Relaxed structures: R-3m SnSb2Te4(0001) on R-3c InF3(01-12)

7 cells of SnSb2Te4(0001) on 4 of InF3(01-12), with [5-4-10] along [01-1-1]; the film is strained by +2.4% and +0.2% in the plane and −1.7% along its normal. The learned potential PET-MAD placed the film on the substrate, for up to three pairs of terminations. DFT then relaxed up to 6 Å on each side of the interface, with the rest of the substrate held and the rest of the film rigid, and the same atoms of each slab alone.

The interface (120 F, 40 In, 28 Sb, 14 Sn and 56 Te atoms), relaxed in r2SCAN+rVV10:
258
Lattice="0 11.4923 0 -10.1654 -5.7461 0 0 0 60.48" pbc="T T F"
F -8.516 -0.284 7.48
F -3.433 -0.284 7.48
F -8.516 5.462 7.48
F -3.433 5.462 7.48
F -6.616 -2.231 8.652
F -5.899 0.676 8.741
F -0.817 0.676 8.741
F -6.616 3.515 8.652
F -1.533 3.515 8.652
F -5.899 6.422 8.741
F -0.817 6.422 8.741
F -1.533 9.261 8.652
In -7.623 -0.443 9.204
In -2.54 -0.443 9.204
In -7.623 5.303 9.204
In -2.54 5.303 9.204
In -5.114 2.406 9.452
In -0.031 2.406 9.452
In -5.114 8.152 9.452
In -0.031 8.152 9.452
F -8.46 -4.334 9.859
F -9.242 -1.615 9.931
F -4.16 -1.615 9.931
F -8.46 1.412 9.859
F -3.377 1.412 9.859
F -9.242 4.131 9.931
F -4.16 4.131 9.931
F -3.377 7.158 9.859
F -6.916 -0.707 11.171
F -1.833 -0.707 11.171
F -6.916 5.039 11.171
F -1.833 5.039 11.171
F -5.972 2.148 11.296
F -0.889 2.148 11.296
F -5.972 7.894 11.296
F -0.889 7.894 11.296
F -8.513 -2.78 12.534
F -9.293 0.094 12.53
F -4.21 0.094 12.53
F -8.513 2.967 12.534
F -3.43 2.967 12.534
F -9.293 5.84 12.53
F -4.21 5.84 12.53
F -3.43 8.713 12.534
In -7.624 -0.998 13.135
In -2.541 -0.998 13.135
In -5.083 1.875 13.135
In 0 1.875 13.135
In -7.624 4.749 13.135
In -2.541 4.749 13.135
In -5.083 7.622 13.135
In 0 7.622 13.135
F -5.951 -2.078 13.735
F -6.756 0.795 13.735
F -1.673 0.795 13.735
F -5.951 3.668 13.735
F -0.868 3.668 13.735
F -6.756 6.541 13.735
F -1.673 6.541 13.735
F -0.868 9.414 13.735
F -9.36 -4.183 15.027
F -8.43 -1.31 15.027
F -3.347 -1.31 15.027
F -9.36 1.563 15.027
F -4.277 1.563 15.027
F -8.43 4.436 15.027
F -3.347 4.436 15.027
F -4.277 7.309 15.027
F -6.756 -3.416 16.32
F -5.951 -0.542 16.32
F -6.756 2.33 16.32
F -1.673 2.33 16.32
F -5.951 5.204 16.32
F -0.868 5.204 16.32
F -1.673 8.077 16.32
F -0.868 10.95 16.32
In -7.624 -1.623 16.919
In -5.083 1.25 16.919
In 0 1.25 16.919
In -7.624 4.123 16.919
In -2.541 4.123 16.919
In -5.083 6.996 16.919
In 0 6.996 16.919
In -2.541 9.87 16.919
F -9.297 -2.703 17.519
F -8.492 0.17 17.519
F -3.409 0.17 17.519
F -9.297 3.043 17.519
F -4.215 3.043 17.519
F -8.492 5.916 17.519
F -3.409 5.916 17.519
F -4.215 8.789 17.519
F -6.819 -1.935 18.812
F -5.888 0.938 18.812
F -0.806 0.938 18.812
F -6.819 3.811 18.812
F -1.736 3.811 18.812
F -5.888 6.684 18.812
F -0.806 6.684 18.812
F -1.736 9.557 18.812
F -8.492 -4.041 20.104
F -9.297 -1.168 20.104
F -4.215 -1.168 20.104
F -8.492 1.705 20.104
F -3.409 1.705 20.104
F -9.297 4.579 20.104
F -4.215 4.579 20.104
F -3.409 7.451 20.104
In -7.624 -2.251 20.69
In -10.163 0.623 20.73
In -5.08 0.624 20.652
In 0 0.614 20.718
In -7.626 3.495 20.692
In -2.537 3.498 20.692
In -5.081 6.364 20.73
In -2.548 9.238 20.696
F -6.792 5.3 21.245
F -1.705 5.311 21.245
F -5.955 -3.325 21.291
F -6.716 -0.479 21.323
F -1.698 -0.458 21.259
F -5.986 2.371 21.318
F -0.881 2.403 21.302
F -0.893 8.153 21.307
F -4.195 0.31 22.495
F -8.415 -2.517 22.59
F -8.474 3.116 22.554
F -3.346 3.136 22.569
F -3.391 8.966 22.594
F -9.495 0.351 22.692
F -9.573 6.01 22.677
F -4.435 6.048 22.68
F -0.968 4.085 23.731
F -6.051 3.98 23.754
F -6.874 6.788 23.799
F -6.029 -1.712 24.029
F -6.847 0.973 23.967
F -1.787 6.793 23.961
F -0.987 9.673 23.958
F -1.83 0.984 24.123
In -5.06 0.055 24.306
In -7.681 2.849 24.434
In -7.701 -2.918 24.483
In -2.549 2.924 24.462
In -2.691 8.584 24.501
In -5.299 5.709 24.606
In -0.133 5.746 24.628
In -0.117 11.418 24.641
F -4.321 1.846 24.941
F -9.429 -3.974 24.986
F -8.476 4.706 24.992
F -3.541 -1.036 25.115
F -9.351 1.787 25.141
F -3.574 4.645 25.102
F -4.381 7.513 25.062
F -8.654 -1.15 25.165
F -6.837 -3.366 26.236
F -6.726 2.833 26.19
F -1.486 3.013 26.155
F -2.03 8.428 26.382
Te -6.066 5.229 27.616
Te -1.499 5.804 27.562
Te -0.382 10.355 27.556
Te -9.106 -3.005 27.909
Te -4.757 -2.174 27.863
Te -7.524 0.819 27.888
Te -3.363 1.751 27.926
Sb -8.695 5.998 29.266
Sb -4.361 6.801 29.346
Sb -2.811 -0.667 29.432
Sb -9.982 1.63 29.368
Sb -1.345 3.45 29.371
Sb -7.13 -1.512 29.512
Sb -5.68 2.565 29.487
Te -9.564 -0.589 31.337
Te -5.12 0.217 31.389
Te -0.71 1.01 31.386
Te -3.73 4.267 31.438
Te -6.478 7.469 31.368
Te -2.207 8.351 31.434
Te -8.073 3.43 31.467
Sn -8.994 -3.143 33.259
Sn -4.637 -2.322 33.259
Sn -7.542 0.961 33.259
Sn -3.185 1.782 33.259
Sn -6.089 5.066 33.259
Sn -1.733 5.886 33.259
Sn -0.281 9.991 33.259
Te -7.057 -1.506 35.106
Te -2.7 -0.685 35.106
Te -9.961 1.777 35.106
Te -5.604 2.598 35.106
Te -1.248 3.419 35.106
Te -8.509 5.882 35.106
Te -4.152 6.703 35.106
Sb -9.473 -0.693 37.058
Sb -5.116 0.128 37.058
Sb -0.759 0.949 37.058
Sb -8.021 3.412 37.058
Sb -3.664 4.232 37.058
Sb -6.568 7.516 37.058
Sb -2.212 8.337 37.058
Te -8.985 -3.165 38.686
Te -4.628 -2.344 38.686
Te -7.532 0.939 38.686
Te -3.176 1.76 38.686
Te -6.08 5.044 38.686
Te -1.724 5.864 38.686
Te -0.271 9.969 38.686
Te -7.069 -1.479 41.7
Te -2.713 -0.658 41.7
Te -9.974 1.804 41.7
Te -5.617 2.625 41.7
Te -1.261 3.446 41.7
Te -8.522 5.909 41.7
Te -4.165 6.729 41.7
Sb -9.483 -0.667 43.329
Sb -5.126 0.154 43.329
Sb -0.77 0.975 43.329
Sb -8.031 3.438 43.329
Sb -3.674 4.258 43.329
Sb -6.578 7.542 43.329
Sb -2.222 8.363 43.329
Te -8.996 -3.138 45.28
Te -4.64 -2.317 45.28
Te -7.544 0.966 45.28
Te -3.188 1.787 45.28
Te -6.092 5.071 45.28
Te -1.735 5.892 45.28
Te -0.283 9.996 45.28
Sn -7.057 -1.502 47.129
Sn -2.701 -0.681 47.129
Sn -9.962 1.782 47.129
Sn -5.605 2.603 47.129
Sn -1.249 3.424 47.129
Sn -8.51 5.886 47.129
Sn -4.153 6.707 47.129
Te -9.462 -0.701 48.972
Te -5.106 0.119 48.972
Te -0.749 0.94 48.972
Te -8.01 3.403 48.972
Te -3.654 4.224 48.972
Te -6.558 7.507 48.972
Te -2.201 8.328 48.972
Sb -8.971 -3.18 50.937
Sb -4.615 -2.359 50.937
Sb -7.519 0.924 50.937
Sb -3.162 1.745 50.937
Sb -6.067 5.029 50.937
Sb -1.71 5.849 50.937
Sb -0.258 9.954 50.937
Te -7.026 -1.555 52.574
Te -2.669 -0.734 52.574
Te -9.93 1.729 52.574
Te -5.573 2.549 52.574
Te -1.217 3.37 52.574
Te -8.478 5.833 52.574
Te -4.121 6.654 52.574

The strained slab of R-3m SnSb2Te4(0001) alone (28 Sb, 14 Sn and 56 Te atoms), relaxed in r2SCAN+rVV10:
98
Lattice="0 11.4923 0 -10.1654 -5.7461 0 0 0 38.4" pbc="T T F"
Te -9.19 -3.236 6.825
Te -4.836 -2.414 6.825
Te -7.739 0.87 6.825
Te -3.381 1.689 6.827
Te -6.287 4.974 6.825
Te -1.93 5.795 6.825
Te -0.479 9.899 6.825
Sb -7.249 -1.6 8.46
Sb -2.892 -0.781 8.46
Sb -10.152 1.683 8.46
Sb -5.796 2.503 8.46
Sb -1.438 3.325 8.459
Sb -8.701 5.787 8.46
Sb -4.344 6.608 8.459
Te -9.659 -0.805 10.419
Te -5.302 0.015 10.42
Te -0.945 0.836 10.419
Te -8.206 3.299 10.419
Te -3.851 4.12 10.419
Te -6.754 7.405 10.419
Te -2.397 8.225 10.419
Sn -9.155 -3.295 12.26
Sn -4.798 -2.474 12.26
Sn -7.703 0.81 12.26
Sn -3.346 1.631 12.26
Sn -6.251 4.914 12.26
Sn -1.894 5.735 12.26
Sn -0.442 9.839 12.26
Te -7.218 -1.657 14.108
Te -2.861 -0.836 14.108
Te -10.122 1.626 14.108
Te -5.766 2.447 14.108
Te -1.409 3.268 14.108
Te -8.67 5.731 14.108
Te -4.314 6.551 14.108
Sb -9.634 -0.844 16.059
Sb -5.277 -0.023 16.059
Sb -0.921 0.798 16.059
Sb -8.182 3.26 16.059
Sb -3.825 4.081 16.059
Sb -6.73 7.365 16.059
Sb -2.373 8.186 16.059
Te -9.146 -3.316 17.688
Te -4.789 -2.495 17.688
Te -7.694 0.788 17.688
Te -3.337 1.609 17.688
Te -6.242 4.892 17.688
Te -1.885 5.713 17.688
Te -0.433 9.818 17.688
Te -7.231 -1.63 20.702
Te -2.874 -0.81 20.702
Te -10.135 1.653 20.702
Te -5.779 2.474 20.702
Te -1.422 3.295 20.702
Te -8.683 5.757 20.702
Te -4.326 6.578 20.702
Sb -9.644 -0.818 22.33
Sb -5.287 0.003 22.33
Sb -0.931 0.824 22.33
Sb -8.192 3.286 22.33
Sb -3.835 4.107 22.33
Sb -6.74 7.391 22.33
Sb -2.383 8.212 22.33
Te -9.158 -3.289 24.282
Te -4.801 -2.468 24.282
Te -7.705 0.815 24.282
Te -3.349 1.636 24.282
Te -6.253 4.92 24.282
Te -1.897 5.74 24.282
Te -0.444 9.845 24.282
Sn -7.219 -1.653 26.13
Sn -2.862 -0.832 26.13
Sn -10.123 1.631 26.13
Sn -5.767 2.452 26.13
Sn -1.41 3.272 26.13
Sn -8.671 5.735 26.13
Sn -4.314 6.556 26.13
Te -9.624 -0.853 27.973
Te -5.267 -0.032 27.973
Te -0.91 0.789 27.973
Te -8.171 3.252 27.973
Te -3.815 4.073 27.973
Te -6.719 7.356 27.973
Te -2.363 8.177 27.973
Sb -9.133 -3.332 29.938
Sb -4.776 -2.511 29.938
Sb -7.68 0.773 29.938
Sb -3.324 1.594 29.938
Sb -6.228 4.877 29.938
Sb -1.871 5.698 29.938
Sb -0.419 9.803 29.938
Te -7.187 -1.706 31.575
Te -2.83 -0.885 31.575
Te -10.091 1.577 31.575
Te -5.735 2.398 31.575
Te -1.378 3.219 31.575
Te -8.639 5.682 31.575
Te -4.282 6.503 31.575
